Relaxed structures: C2/m CoGe(001) on P4/mmm MnPd(110)

2 cells of CoGe(001) on 3 of MnPd(110), with [010] along [001]; the film is strained by +4.3% and −2.8% in the plane and +0.1% along its normal. The learned potential PET-MAD placed the film on the substrate, for up to three pairs of terminations. DFT then relaxed up to 6 Å on each side of the interface, with the rest of the substrate held and the rest of the film rigid, and the same atoms of each slab alone.

The interface (24 Co, 24 Ge, 18 Mn and 18 Pd atoms), relaxed in r2SCAN+rVV10:
84
Lattice="3.5995 0 0 0 12.0559 0 0 0 38.4" pbc="T T F"
Pd 1.8 0 6.772
Mn 0 2.009 6.772
Pd 1.8 4.019 6.772
Mn 0 6.028 6.772
Pd 1.8 8.037 6.772
Mn 0 10.047 6.772
Mn 0 0 8.781
Pd 1.8 2.009 8.781
Mn 0 4.019 8.781
Pd 1.8 6.028 8.781
Mn 0 8.037 8.781
Pd 1.8 10.047 8.781
Pd 1.8 0 10.79
Mn 0 2.009 10.79
Pd 1.8 4.019 10.79
Mn 0 6.028 10.79
Pd 1.8 8.037 10.79
Mn 0 10.047 10.79
Mn 0 0 12.82
Pd 1.8 2.011 12.798
Mn 0 4.015 12.813
Pd 1.8 6.023 12.799
Mn 0 8.034 12.803
Pd 1.8 10.045 12.779
Mn 0 1.972 14.828
Pd 1.8 4.023 14.804
Pd 1.8 8.021 14.788
Mn 0 10.064 14.782
Pd 1.8 12.051 14.829
Mn 0 6.021 14.876
Pd 1.8 1.965 16.748
Pd 1.8 10.066 16.677
Mn 0.001 4.02 16.762
Mn 0 8.022 16.758
Pd 1.8 6.044 16.937
Mn 0.001 0.017 17.245
Co 1.8 3.836 18.388
Co 0.001 9.74 18.414
Ge 1.801 1.427 19.228
Ge 0.001 7.502 19.298
Ge 0.001 4.649 19.527
Ge 1.801 10.631 19.521
Co 1.8 6.015 19.969
Co 0.001 12.003 19.955
Co 1.8 3.471 20.643
Co 0.001 9.526 20.703
Co 1.8 1.062 21.628
Co 0.001 7.09 21.639
Ge 0.001 2.528 21.777
Ge 1.8 8.557 21.796
Ge 1.801 5.476 22.264
Ge 0.001 11.484 22.256
Co 1.8 3.181 23.107
Co 0.001 9.191 23.13
Ge 1.802 0.817 24.019
Ge 0.002 6.845 24.019
Ge 0 3.751 24.48
Ge 1.8 9.779 24.48
Co 1.8 5.231 24.687
Co 0 11.259 24.687
Co 1.8 2.744 25.537
Co 0 8.772 25.537
Co 1.798 0.26 26.381
Co 3.598 6.288 26.381
Ge 0 1.736 26.591
Ge 1.8 7.764 26.591
Ge 1.798 4.67 26.998
Ge 3.598 10.698 26.998
Co 1.799 2.304 27.974
Co 3.599 8.332 27.974
Ge 1.799 0.015 28.77
Ge 3.599 6.043 28.77
Ge 0 2.978 29.331
Ge 1.8 9.006 29.331
Co 1.801 4.439 29.365
Co 0.001 10.467 29.365
Co 1.799 2.004 30.497
Co 3.598 8.032 30.497
Co 3.598 5.416 31.011
Co 1.799 11.444 31.011
Ge 3.599 0.787 31.25
Ge 1.799 6.815 31.25
Ge 1.797 4.013 31.7
Ge 3.597 10.041 31.7

The strained slab of C2/m CoGe(001) alone (24 Co and 24 Ge atoms), relaxed in r2SCAN+rVV10:
48
Lattice="3.5995 0 0 0 12.0559 0 0 0 26.88" pbc="T T F"
Co 1.809 3.483 6.8
Co 0.009 9.511 6.8
Ge 1.809 1.356 7.653
Ge 0.009 4.572 7.653
Ge 0.009 7.384 7.653
Ge 1.809 10.6 7.653
Co 1.809 5.889 8.386
Co 0.009 11.917 8.386
Co 1.809 3.476 9.075
Co 0.009 9.504 9.075
Co 1.809 1.007 10.014
Co 0.009 7.035 10.014
Ge 0.009 2.481 10.153
Ge 1.809 8.509 10.153
Ge 1.81 5.389 10.654
Ge 0.01 11.417 10.654
Co 1.809 3.109 11.518
Co 0.009 9.137 11.518
Ge 1.811 0.76 12.414
Ge 0.011 6.788 12.414
Ge 0.009 3.694 12.875
Ge 1.809 9.722 12.875
Co 1.809 5.175 13.082
Co 0.009 11.203 13.082
Co 1.809 2.687 13.932
Co 0.009 8.715 13.932
Co 1.807 0.203 14.777
Co 0.007 6.231 14.777
Ge 0.009 1.68 14.986
Ge 1.809 7.707 14.986
Ge 1.807 4.613 15.394
Ge 0.007 10.641 15.394
Co 1.808 2.247 16.369
Co 0.009 8.275 16.369
Ge 0.008 5.986 17.165
Ge 1.808 12.014 17.165
Ge 0.009 2.921 17.727
Ge 1.809 8.949 17.727
Co 1.81 4.382 17.76
Co 0.01 10.41 17.76
Co 1.808 1.948 18.893
Co 0.008 7.976 18.893
Co 0.008 5.36 19.406
Co 1.808 11.387 19.406
Ge 0.008 0.731 19.645
Ge 1.808 6.759 19.645
Ge 1.806 3.956 20.096
Ge 0.006 9.984 20.096

The interface (24 Co, 24 Ge, 18 Mn and 18 Pd atoms), relaxed in r2SCAN+rVV10:
84
Lattice="3.5995 0 0 0 12.0559 0 0 0 38.4" pbc="T T F"
Pd 1.8 0 6.681
Mn 0 2.009 6.681
Pd 1.8 4.019 6.681
Mn 0 6.028 6.681
Pd 1.8 8.037 6.681
Mn 0 10.047 6.681
Mn 0 0 8.69
Pd 1.8 2.009 8.69
Mn 0 4.019 8.69
Pd 1.8 6.028 8.69
Mn 0 8.037 8.69
Pd 1.8 10.047 8.69
Pd 1.8 0 10.699
Mn 0 2.009 10.699
Pd 1.8 4.019 10.699
Mn 0 6.028 10.699
Pd 1.8 8.037 10.699
Mn 0 10.047 10.699
Pd 1.798 1.998 12.704
Mn 3.598 4.01 12.71
Pd 1.798 6.027 12.691
Mn 3.598 8.038 12.697
Pd 1.798 10.051 12.702
Mn 3.598 12.054 12.706
Mn 3.597 2.023 14.741
Pd 1.797 4 14.694
Mn 3.597 6.007 14.678
Pd 1.797 8.051 14.684
Mn 3.597 10.032 14.739
Pd 1.797 12.046 14.703
Pd 1.796 6.005 16.587
Pd 1.796 2.049 16.727
Mn 3.596 8.014 16.684
Mn 3.596 11.962 16.655
Mn 3.596 4.073 16.848
Pd 1.796 9.99 16.799
Co 1.795 0.054 18.492
Ge 3.595 1.657 18.522
Ge 1.795 7.718 18.508
Co 3.595 6.093 18.559
Ge 1.795 4.641 19.023
Ge 3.595 10.557 18.959
Co 1.794 2.371 19.707
Co 3.594 8.363 19.761
Ge 3.594 5.955 20.848
Ge 1.794 11.945 20.812
Ge 3.594 2.871 21.171
Ge 1.794 8.898 21.184
Co 1.794 4.311 21.447
Co 3.594 10.349 21.431
Co 1.794 1.841 22.189
Co 3.594 7.885 22.227
Co 3.594 5.416 23.127
Co 1.794 11.449 23.12
Ge 3.594 0.87 23.299
Ge 1.794 6.895 23.311
Ge 1.794 3.819 23.767
Ge 3.593 9.847 23.767
Co 1.794 1.469 24.65
Co 3.594 7.497 24.65
Ge 3.596 5.147 25.533
Ge 1.797 11.175 25.533
Ge 3.594 2.054 25.995
Ge 1.795 8.082 25.995
Co 1.794 3.534 26.202
Co 3.594 9.562 26.202
Co 1.794 1.075 27.066
Co 3.593 7.103 27.066
Co 3.594 4.65 27.879
Co 1.794 10.678 27.879
Ge 3.594 0.089 28.169
Ge 1.794 6.117 28.169
Ge 1.795 3.018 28.514
Ge 3.595 9.046 28.514
Co 1.794 0.675 29.502
Co 3.593 6.703 29.502
Ge 3.595 4.285 30.28
Ge 1.795 10.313 30.28
Co 1.794 2.769 30.811
Co 3.594 8.797 30.811
Ge 3.593 1.223 31.072
Ge 1.794 7.251 31.072
Co 1.794 0.001 31.76
Co 3.593 6.029 31.76

The strained slab of C2/m CoGe(001) alone (24 Co and 24 Ge atoms), relaxed in r2SCAN+rVV10:
48
Lattice="3.5995 0 0 0 12.0559 0 0 0 26.88" pbc="T T F"
Co 1.8 0.135 6.852
Ge 0 1.551 6.895
Co 0 6.163 6.852
Ge 1.8 7.579 6.895
Ge 1.8 4.62 7.284
Ge 0 10.648 7.284
Co 1.8 2.387 7.99
Co 0 8.415 7.99
Ge 0 5.885 9.118
Ge 1.8 11.913 9.118
Ge 0 2.875 9.449
Ge 1.8 8.903 9.449
Co 1.8 4.301 9.733
Co 0 10.329 9.733
Co 1.8 1.834 10.465
Co 0 7.862 10.465
Co 0 5.426 11.421
Co 1.8 11.453 11.421
Ge 0 0.878 11.583
Ge 1.8 6.906 11.583
Ge 1.8 3.821 12.046
Ge 0 9.85 12.046
Co 1.8 1.472 12.929
Co 0 7.5 12.929
Ge 0.003 5.15 13.812
Ge 1.803 11.178 13.812
Ge 0.001 2.056 14.274
Ge 1.801 8.084 14.274
Co 1.801 3.537 14.481
Co 0.001 9.565 14.481
Co 1.8 1.077 15.345
Co 0 7.105 15.345
Co 0.001 4.652 16.158
Co 1.8 10.68 16.158
Ge 0.001 0.091 16.448
Ge 1.801 6.119 16.448
Ge 1.801 3.02 16.793
Ge 0.002 9.048 16.793
Co 1.8 0.677 17.781
Co 0 6.705 17.781
Ge 0.002 4.287 18.559
Ge 1.801 10.315 18.559
Co 1.801 2.771 19.09
Co 0.001 8.799 19.09
Ge 0 1.225 19.351
Ge 1.8 7.253 19.351
Co 1.8 0.004 20.039
Co 0 6.032 20.039

The interface (24 Co, 24 Ge, 18 Mn and 18 Pd atoms), relaxed in r2SCAN+rVV10:
84
Lattice="3.5995 0 0 0 12.0559 0 0 0 38.4" pbc="T T F"
Pd 1.8 0 6.673
Mn 0 2.009 6.673
Pd 1.8 4.019 6.673
Mn 0 6.028 6.673
Pd 1.8 8.037 6.673
Mn 0 10.047 6.673
Mn 0 0 8.682
Pd 1.8 2.009 8.682
Mn 0 4.019 8.682
Pd 1.8 6.028 8.682
Mn 0 8.037 8.682
Pd 1.8 10.047 8.682
Pd 1.8 0 10.692
Mn 0 2.009 10.692
Pd 1.8 4.019 10.692
Mn 0 6.028 10.692
Pd 1.8 8.037 10.692
Mn 0 10.047 10.692
Pd 1.8 1.992 12.696
Mn 0 4.008 12.694
Pd 1.8 6.02 12.696
Mn 0 8.034 12.686
Pd 1.8 10.037 12.698
Mn 0 12.036 12.686
Mn 0 2.002 14.688
Pd 1.8 3.985 14.702
Mn 0 5.997 14.689
Pd 1.8 8.043 14.674
Pd 1.8 12.007 14.681
Mn 0 10.018 14.765
Pd 1.8 5.997 16.619
Mn 0 7.969 16.65
Mn 0 12.053 16.613
Pd 1.8 1.989 16.669
Mn 0 4.012 16.839
Pd 1.8 9.985 16.923
Ge 0 1.772 18.486
Ge 1.8 7.741 18.504
Ge 1.8 4.678 18.719
Ge 0 10.654 18.729
Co 1.8 0.122 18.823
Co 0 6.217 18.956
Co 0 3.703 19.722
Co 1.8 9.725 19.737
Co 0 1.266 20.726
Co 1.8 7.294 20.773
Ge 1.8 2.759 20.906
Ge 0 8.763 20.927
Ge 0 5.687 21.31
Ge 1.8 11.724 21.276
Co 0 3.409 22.196
Co 1.8 9.463 22.191
Ge 0 1.031 23.131
Ge 1.8 7.06 23.14
Ge 1.8 3.989 23.564
Ge 0 10.017 23.564
Co 0 5.469 23.771
Co 1.8 11.497 23.771
Co 0 2.982 24.621
Co 1.8 9.01 24.621
Co 3.597 0.498 25.466
Co 1.798 6.526 25.466
Ge 1.8 1.974 25.675
Ge 0 8.002 25.675
Ge 3.599 4.911 26.133
Ge 1.799 10.939 26.133
Co 0 2.564 27.025
Co 1.8 8.592 27.025
Ge 0 0.267 27.914
Ge 1.8 6.295 27.914
Ge 1.8 3.158 28.397
Ge 0 9.186 28.397
Co 0.001 4.651 28.512
Co 1.801 10.678 28.512
Co 3.598 2.179 29.471
Co 1.798 8.207 29.471
Co 1.798 5.779 30.188
Co 3.598 11.807 30.188
Ge 1.799 1.149 30.815
Ge 0 7.177 30.815
Ge 3.595 4.291 30.856
Ge 1.795 10.319 30.856
Co 0 2.186 31.764
Co 1.8 8.214 31.764

The strained slab of C2/m CoGe(001) alone (24 Co and 24 Ge atoms), relaxed in r2SCAN+rVV10:
48
Lattice="3.5995 0 0 0 12.0559 0 0 0 26.88" pbc="T T F"
Ge 3.599 1.602 6.772
Ge 1.799 7.63 6.772
Ge 1.8 4.883 7.175
Ge 0 10.911 7.175
Co 1.8 0.23 7.526
Co 0 6.258 7.526
Co 0 3.649 7.934
Co 1.8 9.677 7.934
Co 0 1.303 9.117
Co 1.8 7.331 9.116
Ge 1.8 2.764 9.175
Ge 0 8.792 9.175
Ge 0 5.718 9.745
Ge 1.8 11.746 9.745
Co 0 3.443 10.496
Co 1.8 9.472 10.496
Ge 0 1.055 11.488
Ge 1.8 7.083 11.488
Ge 1.8 3.984 11.894
Ge 0 10.012 11.894
Co 0 5.464 12.102
Co 1.8 11.492 12.102
Co 0 2.977 12.951
Co 1.8 9.005 12.951
Co 3.597 0.493 13.796
Co 1.798 6.521 13.796
Ge 1.8 1.969 14.005
Ge 0 7.997 14.005
Ge 3.599 4.906 14.463
Ge 1.799 10.934 14.463
Co 0 2.559 15.356
Co 1.8 8.587 15.356
Ge 0 0.262 16.244
Ge 1.8 6.29 16.244
Ge 1.8 3.153 16.727
Ge 0 9.181 16.727
Co 0.001 4.646 16.842
Co 1.801 10.674 16.842
Co 3.598 2.174 17.802
Co 1.798 8.202 17.802
Co 1.798 5.774 18.518
Co 3.598 11.802 18.518
Ge 1.799 1.144 19.146
Ge 0 7.172 19.146
Ge 3.595 4.286 19.187
Ge 1.795 10.314 19.187
Co 0 2.181 20.095
Co 1.8 8.209 20.095
